Relaxed structures: I4/mcm Fe2B(101) on I-42d CuPN2(110)

3 cells of Fe2B(101) on 2 of CuPN2(110), with [010] along [1-11]; the film is strained by +0.7% and −4.9% in the plane and +2.3% along its normal. The learned potential PET-MAD placed the film on the substrate, for up to three pairs of terminations. DFT then relaxed up to 6 Å on each side of the interface, with the rest of the substrate held and the rest of the film rigid, and the same atoms of each slab alone.

The interface (21 B, 24 Cu, 42 Fe, 48 N and 24 P atoms), relaxed in r2SCAN+rVV10:
159
Lattice="4.9596 0 0 -1.9337 9.729 0 0 0 43.2" pbc="T T F"
N 1.181 3.248 6.633
N 0.215 8.112 6.633
Cu -0.231 2.076 6.925
Cu -1.198 6.941 6.925
N 4.012 0.342 7.399
N 3.045 5.206 7.399
P 1.591 4.457 7.489
P 0.624 9.322 7.489
N 1.547 0.503 8.43
Cu 2.034 2.503 8.436
N 0.58 5.368 8.43
Cu 1.067 7.367 8.436
P 3.985 4.859 8.704
P 3.018 9.724 8.704
N 3.899 3.24 8.97
N 2.933 8.104 8.97
N 4.368 0.812 10.025
N 3.401 5.677 10.025
Cu 1.509 4.848 10.248
Cu 0.542 9.713 10.248
P -0.482 2.437 10.266
P -1.449 7.302 10.266
N 1.1 2.829 10.498
N 0.134 7.694 10.498
N 3.575 2.841 11.586
N 2.608 7.706 11.586
Cu 0 0 11.819
P 1.996 2.432 11.819
Cu -0.967 4.864 11.819
P 1.03 7.297 11.819
N 1.908 0.814 12.085
N 0.941 5.678 12.085
N 1.425 3.246 13.126
N 0.458 8.111 13.126
P 2.48 0 13.392
Cu -0.483 2.432 13.392
P 1.513 4.864 13.392
Cu -1.45 7.297 13.392
N 4.05 0.402 13.659
N 3.083 5.267 13.659
N 1.57 0.402 14.699
N 0.603 5.267 14.699
P 0 0 14.966
Cu 1.996 2.432 14.966
P -0.967 4.864 14.966
Cu 1.03 7.297 14.966
N 3.904 3.246 15.232
N 2.938 8.111 15.232
N 4.388 0.814 16.273
N 3.421 5.678 16.273
Cu 2.48 0 16.539
P -0.483 2.432 16.539
Cu 1.513 4.864 16.539
P -1.45 7.297 16.539
N 1.087 2.834 16.805
N 0.12 7.699 16.805
N 3.566 2.834 17.846
N 2.6 7.699 17.846
Cu 0 0 18.112
P 1.996 2.432 18.112
Cu -0.967 4.864 18.112
P 1.03 7.297 18.112
N 1.908 0.814 18.379
N 0.941 5.678 18.379
N 1.425 3.246 19.419
N 0.458 8.111 19.419
P 2.47 0.007 19.705
Cu -0.476 2.431 19.681
P 1.529 4.863 19.662
Cu -1.454 7.325 19.678
N 3.095 5.288 19.918
N 4.046 0.414 19.962
N 1.569 0.43 21.023
N 0.613 5.273 20.953
P -0.955 4.866 21.219
P 4.955 0.018 21.276
Cu 1.925 2.444 21.312
Cu 1.055 7.309 21.263
N 3.852 3.245 21.485
N 2.966 8.123 21.521
N 3.487 5.686 22.539
N 4.331 0.816 22.594
Cu 1.596 4.837 22.666
P 4.372 2.456 22.84
P -1.34 7.312 22.802
Cu 2.433 0.028 23.091
N 0.962 2.915 23.104
N 0.212 7.759 23.091
N 3.441 2.884 24.132
N 2.718 7.663 24.128
N 1.033 5.539 24.346
Cu -0.884 4.854 24.399
P 1.113 7.16 24.432
P 1.828 2.493 24.458
Cu 2.742 9.689 24.471
N 1.732 0.887 24.721
Fe 3.281 1.445 26.088
Fe 0.953 4.873 26.082
Fe -1.46 7.875 26.06
B 1.628 2.942 26.378
Fe 0.746 0.815 26.501
B 2.01 9.297 26.54
B -0.665 6.029 26.587
Fe 0.956 7.4 26.625
Fe 3.417 4.096 26.651
Fe -0.003 2.784 27.739
Fe 2.586 6.054 27.743
Fe 0.318 9.301 27.79
B 1.715 4.066 27.918
B 4.066 0.826 27.957
B -0.602 7.302 27.987
Fe 2.463 2.149 28.248
Fe 2.821 8.626 28.306
Fe 0.158 5.392 28.364
Fe 0.709 0.911 29.367
Fe 3.356 4.14 29.371
Fe 1.069 7.403 29.382
B 4.086 2.225 29.698
B 1.801 5.486 29.735
B -0.516 8.729 29.733
Fe 3.176 0.271 29.919
Fe 0.873 3.511 29.904
Fe 3.529 6.751 29.925
Fe 2.438 2.22 31.055
Fe 0.14 5.462 31.07
Fe 2.798 8.711 31.07
B 1.515 0.278 31.307
B 4.176 3.521 31.307
B 1.879 6.764 31.307
Fe -0.064 1.581 31.583
Fe 2.598 4.824 31.583
Fe 0.3 8.067 31.583
Fe 3.167 0.3 32.693
Fe 0.87 3.543 32.693
Fe 3.531 6.786 32.693
B 1.589 1.604 32.969
B -0.709 4.847 32.969
B 1.953 8.09 32.969
Fe 3.314 2.907 33.245
Fe 1.016 6.15 33.245
Fe -1.282 9.393 33.245
Fe -0.061 1.626 34.355
Fe 2.601 4.869 34.355
Fe 0.303 8.112 34.355
B 1.663 2.93 34.63
B -0.634 6.173 34.63
B 2.028 9.416 34.63
Fe 2.383 0.99 34.906
Fe 0.085 4.233 34.906
Fe 2.747 7.476 34.906
Fe 3.316 2.952 36.016
Fe 1.019 6.195 36.016
Fe -1.279 9.438 36.016
B 4.036 1.013 36.292
B 1.738 4.256 36.292
B -0.56 7.499 36.292
Fe 0.801 2.316 36.568
Fe 3.463 5.559 36.568
Fe 1.165 8.802 36.568

The slab of I-42d CuPN2(110) alone (24 Cu, 48 N and 24 P atoms), relaxed in r2SCAN+rVV10:
96
Lattice="4.9596 0 0 -1.9337 9.729 0 0 0 32" pbc="T T F"
N 1.181 3.248 6.88
N 0.215 8.112 6.88
Cu -0.231 2.076 7.172
Cu -1.198 6.941 7.172
N 4.012 0.342 7.646
N 3.045 5.206 7.646
P 1.591 4.457 7.736
P 0.624 9.322 7.736
N 1.547 0.503 8.677
Cu 2.034 2.503 8.683
N 0.58 5.368 8.677
Cu 1.067 7.367 8.683
P 3.985 4.859 8.951
P 3.018 9.724 8.951
N 3.899 3.24 9.217
N 2.933 8.104 9.217
N 4.368 0.812 10.272
N 3.401 5.677 10.272
P -0.482 2.437 10.512
Cu 1.509 4.848 10.495
P -1.449 7.302 10.512
Cu 0.542 9.713 10.495
N 1.1 2.829 10.745
N 0.134 7.694 10.745
N 3.575 2.841 11.832
N 2.608 7.706 11.832
Cu 0 0 12.066
P 1.996 2.432 12.066
Cu -0.967 4.864 12.066
P 1.03 7.297 12.066
N 1.908 0.814 12.332
N 0.941 5.678 12.332
N 1.425 3.246 13.373
N 0.458 8.111 13.373
P 2.48 0 13.639
Cu -0.483 2.432 13.639
P 1.513 4.864 13.639
Cu -1.45 7.297 13.639
N 4.05 0.402 13.906
N 3.083 5.267 13.906
N 1.57 0.402 14.946
N 0.603 5.267 14.946
P 0 0 15.213
Cu 1.996 2.432 15.213
P -0.967 4.864 15.213
Cu 1.03 7.297 15.213
N 3.904 3.246 15.479
N 2.938 8.111 15.479
N 4.388 0.814 16.52
N 3.421 5.678 16.52
Cu 2.48 0 16.786
P -0.483 2.432 16.786
Cu 1.513 4.864 16.786
P -1.45 7.297 16.786
N 1.087 2.834 17.052
N 0.12 7.699 17.052
N 3.566 2.834 18.093
N 2.6 7.699 18.093
Cu 0 0 18.359
P 1.996 2.432 18.359
Cu -0.967 4.864 18.359
P 1.03 7.297 18.359
N 1.908 0.814 18.626
N 0.941 5.678 18.626
N 1.425 3.246 19.666
N 0.458 8.111 19.666
P 2.488 0.005 19.936
Cu -0.483 2.445 19.931
P 1.521 4.869 19.936
Cu -1.45 7.309 19.931
N 4.065 0.407 20.177
N 3.098 5.272 20.177
N 1.593 0.405 21.259
N 0.627 5.27 21.259
P 0.011 0.019 21.498
Cu 2.023 2.409 21.488
P -0.956 4.884 21.499
Cu 1.056 7.274 21.488
N 3.899 3.263 21.763
N 2.932 8.127 21.763
N 4.385 0.828 22.787
N 3.418 5.692 22.787
P 4.474 2.436 23.074
P 3.507 7.3 23.074
Cu 2.53 0.057 23.372
N 1.075 2.93 23.361
Cu 1.563 4.921 23.371
N 0.108 7.795 23.361
P 2.095 2.016 24.298
P 1.128 6.88 24.298
N 3.547 2.775 24.395
N 2.58 7.639 24.395
Cu -0.682 4.48 24.942
Cu -1.649 9.345 24.941
N 1.68 0.813 25.186
N 0.714 5.677 25.186

The strained slab of I4/mcm Fe2B(101) alone (21 B and 42 Fe atoms), relaxed in r2SCAN+rVV10:
63
Lattice="4.9596 0 0 -1.9337 9.729 0 0 0 24" pbc="T T F"
Fe 3.169 1.579 6.825
Fe 0.871 4.822 6.825
Fe -1.427 8.065 6.825
Fe 0.651 0.902 7.241
B 1.608 2.904 7.222
Fe 3.313 4.145 7.241
B -0.69 6.147 7.222
Fe 1.015 7.388 7.241
B 1.972 9.39 7.222
Fe -0.084 2.84 8.413
Fe 2.578 6.083 8.413
Fe 0.28 9.326 8.413
B 4.009 0.852 8.674
B 1.711 4.095 8.674
B -0.587 7.338 8.674
Fe 2.432 2.174 9.017
Fe 0.134 5.417 9.017
Fe 2.796 8.66 9.017
Fe 0.689 0.944 10.068
Fe 3.35 4.187 10.068
Fe 1.053 7.43 10.068
B 4.068 2.265 10.407
B 1.77 5.508 10.407
B -0.528 8.751 10.407
Fe 3.143 0.294 10.607
Fe 0.845 3.537 10.607
Fe 3.507 6.78 10.607
Fe 2.415 2.254 11.763
Fe 0.117 5.497 11.763
Fe 2.779 8.74 11.763
B 1.488 0.309 12
B 4.15 3.552 12
B 1.853 6.795 12
Fe -0.09 1.613 12.276
Fe 2.572 4.856 12.276
Fe 0.274 8.098 12.276
Fe 3.141 0.332 13.386
Fe 0.844 3.575 13.386
Fe 3.505 6.818 13.386
B 1.563 1.635 13.662
B -0.735 4.878 13.662
B 1.927 8.121 13.662
Fe 3.288 2.938 13.937
Fe 0.99 6.181 13.937
Fe -1.308 9.425 13.937
Fe -0.087 1.658 15.048
Fe 2.575 4.901 15.048
Fe 0.277 8.144 15.048
B 1.637 2.961 15.323
B -0.66 6.204 15.323
B 2.002 9.447 15.323
Fe 2.357 1.022 15.599
Fe 0.059 4.265 15.599
Fe 2.721 7.508 15.599
Fe 3.29 2.984 16.709
Fe 0.992 6.227 16.709
Fe -1.305 9.47 16.709
B 4.01 1.044 16.985
B 1.712 4.287 16.985
B -0.586 7.53 16.985
Fe 0.775 2.348 17.261
Fe 3.437 5.591 17.261
Fe 1.139 8.834 17.261
